Relaxed structures: Cmcm DyCl3(010) on I-42d CuInSe2(110)

3 cells of DyCl3(010) on 2 of CuInSe2(110), with [001] along [1-10]; the film is strained by +2.5% and −3.3% in the plane and +0.0% along its normal. The learned potential PET-MAD placed the film on the substrate, for up to three pairs of terminations. DFT then relaxed up to 6 Å on each side of the interface, with the rest of the substrate held and the rest of the film rigid, and the same atoms of each slab alone.

The interface (72 Cl, 22 Cu, 24 Dy, 22 In and 44 Se atoms), relaxed in r2SCAN+rVV10:
184
Lattice="4.7131 6.689 0 -9.4933 6.689 0 0 0 60.48" pbc="T T F"
Se -6.941 7.616 7.656
Se 0.162 7.616 7.656
Se -2.388 4.078 7.823
Se -4.778 10.767 7.823
In -9.012 6.515 8.527
In -1.908 6.515 8.527
Cu -6.826 9.763 8.544
Cu 0.277 9.763 8.544
Cu -6.184 6.815 9.765
Cu 0.919 6.815 9.765
Se -5.91 4.343 9.868
Se 1.193 4.343 9.868
In -1.187 3.265 9.969
In -3.577 9.954 9.969
Se -3.761 7.378 10.1
Se 3.342 7.378 10.1
Se -7.209 7.451 11.868
Se -0.106 7.451 11.868
In -4.744 3.377 11.992
In 2.359 3.377 11.992
Cu -2.399 6.683 11.975
Cu 4.705 6.683 11.975
Se -2.302 4.273 12.126
Se -4.692 10.962 12.126
Se -1.115 0.937 13.916
Se -3.506 7.626 13.916
Cu -1.195 3.345 14.04
In -5.942 6.689 14.04
In 1.161 6.689 14.04
Cu -3.585 10.034 14.04
Se 1.099 4.08 14.164
Se -1.291 10.769 14.164
Se -2.453 4.08 15.962
Se -4.843 10.769 15.962
In 0 0 16.086
Cu -4.747 3.344 16.086
Cu 2.357 3.344 16.086
In -2.39 6.689 16.086
Se -7.057 7.626 16.209
Se 0.046 7.626 16.209
Se -5.862 4.282 18.008
Se 1.241 4.282 18.008
In -1.195 3.345 18.131
Cu -5.942 6.689 18.131
Cu 1.161 6.689 18.131
In -3.585 10.034 18.131
Se -3.648 7.424 18.255
Se 3.455 7.424 18.255
Se -7.199 7.424 20.053
Se -0.096 7.424 20.053
Cu 0 0 20.177
In -4.747 3.344 20.177
In 2.357 3.344 20.177
Cu -2.39 6.689 20.177
Se -2.31 4.282 20.3
Se -4.701 10.971 20.3
Se -1.115 0.937 22.099
Se -3.506 7.626 22.099
Cu -1.195 3.345 22.223
In -5.942 6.689 22.223
In 1.161 6.689 22.223
Cu -3.585 10.034 22.223
Se 1.099 4.08 22.346
Se -1.291 10.769 22.346
Se -2.459 4.073 24.131
Se -4.83 10.755 24.143
Cu -4.762 3.376 24.303
In -2.414 6.678 24.269
In 4.686 6.672 24.268
Cu -7.128 10.035 24.282
Se -7.084 7.622 24.396
Se 0.014 7.647 24.384
Se 1.22 4.404 26.125
Se -5.851 4.392 26.203
In -1.15 3.357 26.287
In -3.519 10.055 26.31
Se -3.734 7.445 26.395
Se 3.375 7.438 26.399
Cu -6.123 6.848 26.495
Cu 0.984 6.845 26.456
Cu -2.078 6.46 27.727
In -6.855 9.666 27.723
Cu -9.173 6.478 27.763
In 0.256 9.642 27.845
Se -4.718 10.913 28.446
Se -2.29 4.219 28.451
Se -0.068 7.262 28.536
Se -7.175 7.337 28.562
Cl 3.372 7.569 31.242
Cl 0.189 9.821 31.28
Cl -2.947 12.01 31.314
Cl -1.431 4.107 32.008
Cl -4.604 6.336 31.998
Cl 0.304 6.566 32.024
Cl -7.776 8.572 32.009
Cl -2.863 8.799 31.999
Cl -6.042 11.031 31.991
Dy 1.797 8.679 33.074
Dy -1.383 10.917 33.129
Dy -4.547 13.145 33.078
Dy -2.152 6.454 33.338
Dy -5.317 8.682 33.33
Dy 1.009 4.225 33.357
Cl -0.477 2.117 34.414
Cl -3.626 4.344 34.413
Cl 2.501 6.33 34.412
Cl -6.806 6.586 34.422
Cl -0.661 8.556 34.413
Cl -3.847 10.789 34.419
Cl -0.573 5.342 35.18
Cl -3.735 7.57 35.163
Cl -6.898 9.794 35.171
Cl 1.785 8.682 37.144
Cl -1.379 10.912 37.144
Cl -4.544 13.142 37.144
Cl 0.138 2.983 37.878
Cl -3.026 5.213 37.878
Cl 1.88 5.461 37.879
Cl -6.191 7.443 37.878
Cl -1.284 7.691 37.879
Cl -4.449 9.921 37.879
Dy 3.367 7.567 38.975
Dy 0.203 9.797 38.975
Dy -2.962 12.027 38.975
Dy -0.573 5.337 39.194
Dy -3.737 7.566 39.194
Dy -6.901 9.796 39.194
Cl -2.059 3.232 40.292
Cl -5.223 5.461 40.292
Cl 0.913 7.443 40.289
Cl -8.388 7.691 40.292
Cl -2.252 9.673 40.289
Cl -5.416 11.902 40.289
Cl 1.008 4.22 41.025
Cl -2.157 6.449 41.025
Cl -5.321 8.679 41.025
Cl 3.367 7.567 43.044
Cl 0.203 9.797 43.044
Cl -2.961 12.027 43.044
Cl -1.444 4.098 43.778
Cl -4.609 6.328 43.778
Cl 0.298 6.576 43.779
Cl -7.773 8.558 43.778
Cl -2.867 8.806 43.779
Cl -6.031 11.036 43.779
Dy 1.785 8.682 44.875
Dy -1.379 10.912 44.875
Dy -4.544 13.141 44.875
Dy 1.01 4.222 45.094
Dy -2.155 6.451 45.094
Dy -5.319 8.681 45.094
Cl -0.477 2.117 46.192
Cl -3.641 4.346 46.192
Cl 2.495 6.328 46.189
Cl -6.805 6.576 46.192
Cl -0.669 8.558 46.189
Cl -3.834 10.788 46.189
Cl -0.575 5.334 46.925
Cl -3.739 7.564 46.925
Cl -6.904 9.794 46.925
Cl 1.783 8.683 48.902
Cl -1.381 10.913 48.902
Cl -4.546 13.142 48.902
Cl 0.14 2.985 49.669
Cl -3.025 5.215 49.669
Cl 1.881 5.46 49.667
Cl -6.189 7.445 49.669
Cl -1.283 7.689 49.667
Cl -4.447 9.919 49.667
Dy 3.364 7.569 50.721
Dy 0.2 9.799 50.721
Dy -2.965 12.028 50.721
Dy -0.571 5.337 51.007
Dy -3.736 7.567 51.007
Dy -6.9 9.796 51.007
Cl -2.064 3.223 52.088
Cl -5.228 5.452 52.088
Cl 0.917 7.453 52.087
Cl -8.393 7.682 52.088
Cl -2.247 9.683 52.087
Cl -5.412 11.912 52.087
Cl 1.012 4.224 52.824
Cl -2.153 6.454 52.824
Cl -5.317 8.684 52.824

The strained slab of Cmcm DyCl3(010) alone (72 Cl and 24 Dy atoms), relaxed in r2SCAN+rVV10:
96
Lattice="4.7131 6.689 0 -9.4933 6.689 0 0 0 35.84" pbc="T T F"
Cl 3.365 7.566 7.14
Cl 0.201 9.796 7.14
Cl -2.963 12.026 7.14
Cl -1.441 4.106 7.875
Cl -4.606 6.336 7.875
Cl 0.292 6.566 7.875
Cl -7.77 8.565 7.875
Cl -2.872 8.796 7.875
Cl -6.036 11.026 7.875
Dy 1.782 8.68 8.954
Dy -1.382 10.91 8.954
Dy -4.546 13.14 8.955
Dy 1.008 4.221 9.22
Dy -2.157 6.451 9.22
Dy -5.321 8.681 9.22
Cl -0.476 2.115 10.285
Cl -3.64 4.344 10.285
Cl 2.492 6.328 10.285
Cl -6.805 6.574 10.285
Cl -0.672 8.557 10.285
Cl -3.836 10.787 10.285
Cl -0.574 5.337 11.046
Cl -3.739 7.566 11.046
Cl -6.903 9.796 11.046
Cl 1.779 8.679 13.032
Cl -1.385 10.908 13.032
Cl -4.55 13.138 13.032
Cl 0.132 2.98 13.766
Cl -3.032 5.209 13.766
Cl 1.874 5.458 13.767
Cl -6.197 7.439 13.766
Cl -1.29 7.687 13.767
Cl -4.455 9.917 13.767
Dy 3.361 7.564 14.862
Dy 0.197 9.793 14.862
Dy -2.967 12.023 14.862
Dy -0.578 5.333 15.082
Dy -3.743 7.563 15.082
Dy -6.907 9.792 15.082
Cl -2.065 3.228 16.18
Cl -5.229 5.458 16.18
Cl 0.907 7.439 16.177
Cl -8.394 7.687 16.18
Cl -2.258 9.669 16.177
Cl -5.422 11.899 16.177
Cl 1.002 4.216 16.912
Cl -2.163 6.445 16.912
Cl -5.327 8.675 16.912
Cl 3.362 7.564 18.932
Cl 0.197 9.793 18.932
Cl -2.967 12.023 18.932
Cl -1.45 4.095 19.666
Cl -4.614 6.324 19.666
Cl 0.292 6.573 19.666
Cl -7.779 8.554 19.666
Cl -2.873 8.802 19.666
Cl -6.037 11.032 19.666
Dy 1.779 8.678 20.762
Dy -1.385 10.908 20.762
Dy -4.55 13.138 20.762
Dy 1.004 4.218 20.982
Dy -2.161 6.448 20.982
Dy -5.325 8.678 20.982
Cl -0.482 2.113 22.079
Cl -3.647 4.343 22.079
Cl 2.489 6.325 22.077
Cl -6.811 6.572 22.079
Cl -0.675 8.554 22.077
Cl -3.84 10.784 22.077
Cl -0.581 5.331 22.812
Cl -3.745 7.56 22.812
Cl -6.91 9.79 22.812
Cl 1.777 8.679 24.79
Cl -1.387 10.909 24.79
Cl -4.552 13.138 24.79
Cl 0.134 2.981 25.556
Cl -3.031 5.211 25.556
Cl 1.876 5.456 25.555
Cl -6.195 7.441 25.556
Cl -1.289 7.686 25.555
Cl -4.453 9.915 25.555
Dy 3.358 7.565 26.608
Dy 0.194 9.795 26.608
Dy -2.97 12.025 26.608
Dy -0.577 5.333 26.895
Dy -3.742 7.563 26.895
Dy -6.906 9.793 26.895
Cl -2.07 3.219 27.976
Cl -5.234 5.449 27.976
Cl 0.911 7.449 27.975
Cl -8.399 7.678 27.976
Cl -2.253 9.679 27.975
Cl -5.418 11.909 27.975
Cl 1.006 4.22 28.711
Cl -2.159 6.45 28.711
Cl -5.323 8.68 28.711
